Relaxed structures: CdBi2

In CdBi2, one Cd atom in 8 was replaced by Ga, Ag or In. All runs used one cell of 24 atoms, in which the atoms and the lattice relaxed.

CdBi2 (I4122), relaxed in r2SCAN:
{"group": "I4_122", "cell": {"a": 8.948, "c": 5.245}, "sites": [["Bi", "8f", 0.0349, 0.25, 0.625], ["Cd", "4a", 0, 0, 0]]}

CdBi2 (I4122), relaxed in HSE06:
{"group": "I4_122", "cell": {"a": 8.928, "c": 5.252}, "sites": [["Bi", "8f", 0.0359, 0.25, 0.625], ["Cd", "4a", 0, 0, 0]]}

Ga substituting for Cd in CdBi2 (I4122), 1 in 8, relaxed in r2SCAN:
{"group": "I222", "cell": {"a": 10.562, "b": 12.522, "c": 12.638}, "sites": [["Bi", "8k", 0.0612, 0.3573, 0.8921], ["Bi", "8k", 0.063, 0.1435, 0.6073], ["Bi", "8k", 0.1819, 0.1384, 0.8955], ["Bi", "8k", 0.189, 0.3599, 0.6096], ["Cd", "2b", 0, 0.5, 0.5], ["Cd", "4f", 0.2494, 0.5, 0], ["Cd", "8k", 0.1262, 0.2496, 0.2516], ["Ga", "2a", 0, 0, 0]]}

Ga substituting for Cd in CdBi2 (I4122), 1 in 8, relaxed in PBEsol:
{"group": "I222", "cell": {"a": 10.502, "b": 12.26, "c": 12.346}, "sites": [["Bi", "8k", 0.0608, 0.3612, 0.8883], ["Bi", "8k", 0.0631, 0.1401, 0.6108], ["Bi", "8k", 0.1814, 0.1358, 0.8914], ["Bi", "8k", 0.1894, 0.3632, 0.6124], ["Cd", "2b", 0, 0.5, 0.5], ["Cd", "4f", 0.2493, 0.5, 0], ["Cd", "8k", 0.1268, 0.2502, 0.2522], ["Ga", "2a", 0, 0, 0]]}

Ga substituting for Cd in CdBi2 (I4122), 1 in 8, relaxed in HSE06:
{"group": "I222", "cell": {"a": 10.589, "b": 12.485, "c": 12.609}, "sites": [["Bi", "8k", 0.0613, 0.3569, 0.8926], ["Bi", "8k", 0.0632, 0.1441, 0.6067], ["Bi", "8k", 0.1819, 0.1389, 0.8958], ["Bi", "8k", 0.1894, 0.3597, 0.609], ["Cd", "2b", 0, 0.5, 0.5], ["Cd", "4f", 0.2494, 0.5, 0], ["Cd", "8k", 0.126, 0.2494, 0.2515], ["Ga", "2a", 0, 0, 0]]}

Ag substituting for Cd in CdBi2 (I4122), 1 in 8, relaxed in r2SCAN:
{"group": "I222", "cell": {"a": 10.508, "b": 12.52, "c": 12.566}, "sites": [["Ag", "2a", 0, 0, 0], ["Bi", "8k", 0.0603, 0.39, 0.1437], ["Bi", "8k", 0.0644, 0.1083, 0.3601], ["Bi", "8k", 0.1796, 0.1065, 0.139], ["Bi", "8k", 0.1904, 0.3908, 0.3593], ["Cd", "2b", 0, 0.5, 0.5], ["Cd", "4f", 0.2443, 0.5, 0], ["Cd", "8k", 0.1287, 0.2525, 0.739]]}

Ag substituting for Cd in CdBi2 (I4122), 1 in 8, relaxed in PBEsol:
{"group": "I222", "cell": {"a": 10.485, "b": 12.196, "c": 12.27}, "sites": [["Ag", "2a", 0, 0, 0], ["Bi", "8k", 0.0581, 0.3849, 0.1414], ["Bi", "8k", 0.0664, 0.1114, 0.3651], ["Bi", "8k", 0.1778, 0.1089, 0.1354], ["Bi", "8k", 0.1904, 0.3858, 0.3634], ["Cd", "2b", 0, 0.5, 0.5], ["Cd", "4f", 0.2396, 0.5, 0], ["Cd", "8k", 0.1294, 0.251, 0.735]]}

Ag substituting for Cd in CdBi2 (I4122), 1 in 8, relaxed in HSE06:
{"group": "I222", "cell": {"a": 10.546, "b": 12.464, "c": 12.526}, "sites": [["Ag", "2a", 0, 0, 0], ["Bi", "8k", 0.0604, 0.3903, 0.1436], ["Bi", "8k", 0.0647, 0.1079, 0.3594], ["Bi", "8k", 0.1806, 0.1064, 0.1394], ["Bi", "8k", 0.1898, 0.391, 0.3587], ["Cd", "2b", 0, 0.5, 0.5], ["Cd", "4f", 0.2446, 0.5, 0], ["Cd", "8k", 0.1285, 0.2525, 0.739]]}

In substituting for Cd in CdBi2 (I4122), 1 in 8, relaxed in r2SCAN:
{"group": "I222", "cell": {"a": 10.645, "b": 12.608, "c": 12.64}, "sites": [["Bi", "8k", 0.0612, 0.3573, 0.8923], ["Bi", "8k", 0.0645, 0.1419, 0.6065], ["Bi", "8k", 0.1867, 0.358, 0.6076], ["Bi", "8k", 0.1908, 0.1441, 0.8915], ["Cd", "2b", 0, 0.5, 0.5], ["Cd", "4f", 0.2472, 0.5, 0], ["Cd", "8k", 0.1217, 0.2424, 0.2479], ["In", "2a", 0, 0, 0]]}

In substituting for Cd in CdBi2 (I4122), 1 in 8, relaxed in PBEsol:
{"group": "I222", "cell": {"a": 10.605, "b": 12.324, "c": 12.346}, "sites": [["Bi", "8k", 0.0609, 0.3608, 0.8887], ["Bi", "8k", 0.0649, 0.1384, 0.6096], ["Bi", "8k", 0.1867, 0.3612, 0.6105], ["Bi", "8k", 0.1913, 0.1412, 0.8873], ["Cd", "2b", 0, 0.5, 0.5], ["Cd", "4f", 0.2467, 0.5, 0], ["Cd", "8k", 0.1216, 0.242, 0.2479], ["In", "2a", 0, 0, 0]]}

In substituting for Cd in CdBi2 (I4122), 1 in 8, relaxed in HSE06:
{"group": "I222", "cell": {"a": 10.678, "b": 12.565, "c": 12.609}, "sites": [["Bi", "8k", 0.0613, 0.3571, 0.8928], ["Bi", "8k", 0.0645, 0.1427, 0.606], ["Bi", "8k", 0.1871, 0.3578, 0.6071], ["Bi", "8k", 0.1903, 0.1443, 0.8921], ["Cd", "2b", 0, 0.5, 0.5], ["Cd", "4f", 0.2476, 0.5, 0], ["Cd", "8k", 0.1216, 0.2426, 0.2478], ["In", "2a", 0, 0, 0]]}
